Relaxed structures: SrBiS2Cl

In SrBiS2Cl, every Bi atom was replaced by Sc, In or Sb. Each began in the structure of SrBiS2Cl, and the atoms and the lattice relaxed within its symmetry.

SrScS2Cl (C2/m), unstable to distortion according to a learned potential, relaxed in PBEsol:
{"group": "C2/m", "cell": {"a": 13.455, "b": 3.779, "c": 9.883, "beta": 90.12}, "sites": [["Cl", "4i", 0.1356, 0.5, 0.8961], ["S", "4i", 0.1218, 0, 0.2552], ["S", "4i", 0.1557, 0.5, 0.5658], ["Sc", "4i", 0.229, 0.5, 0.3311], ["Sr", "2a", 0, 0, 0], ["Sr", "2c", 0, 0, 0.5]]}

SrInS2Cl (C2/m), unstable to distortion according to a learned potential, relaxed in PBEsol:
{"group": "C2/m", "cell": {"a": 13.577, "b": 3.882, "c": 10.414, "beta": 92.48}, "sites": [["Cl", "4i", 0.1198, 0.5, 0.8941], ["In", "4i", 0.2166, 0.5, 0.3471], ["S", "4i", 0.1171, 0, 0.2597], ["S", "4i", 0.1537, 0.5, 0.5775], ["Sr", "2a", 0, 0, 0], ["Sr", "2c", 0, 0, 0.5]]}

SrSbS2Cl (C2/m), relaxed in PBEsol:
{"group": "C2/m", "cell": {"a": 13.832, "b": 4.01, "c": 10.037, "beta": 91.1}, "sites": [["Cl", "4i", 0.1149, 0.5, 0.1214], ["S", "4i", 0.1156, 0, 0.7488], ["S", "4i", 0.1518, 0.5, 0.4538], ["Sb", "4i", 0.2267, 0.5, 0.6804], ["Sr", "2a", 0, 0, 0], ["Sr", "2c", 0, 0, 0.5]]}

SrInS2Cl (C2/m), held on the lattice of SrBiS2Cl, relaxed in r2SCAN:
{"group": "C2/m", "cell": {"a": 13.981, "b": 4.111, "c": 10.229, "beta": 91.72}, "sites": [["Cl", "4i", 0.1201, 0.5, 0.0976], ["In", "4i", 0.2193, 0.5, 0.6552], ["S", "4i", 0.1313, 0, 0.7433], ["S", "4i", 0.1506, 0.5, 0.4231], ["Sr", "2a", 0, 0, 0], ["Sr", "2c", 0, 0, 0.5]]}

SrInS2Cl (C2/m), held on the lattice of SrBiS2Cl, relaxed in PBEsol:
{"group": "C2/m", "cell": {"a": 13.794, "b": 4.06, "c": 10.084, "beta": 92.3}, "sites": [["Cl", "4i", 0.1211, 0.5, 0.0992], ["In", "4i", 0.221, 0.5, 0.6563], ["S", "4i", 0.1315, 0, 0.7456], ["S", "4i", 0.1499, 0.5, 0.4208], ["Sr", "2a", 0, 0, 0], ["Sr", "2c", 0, 0, 0.5]]}
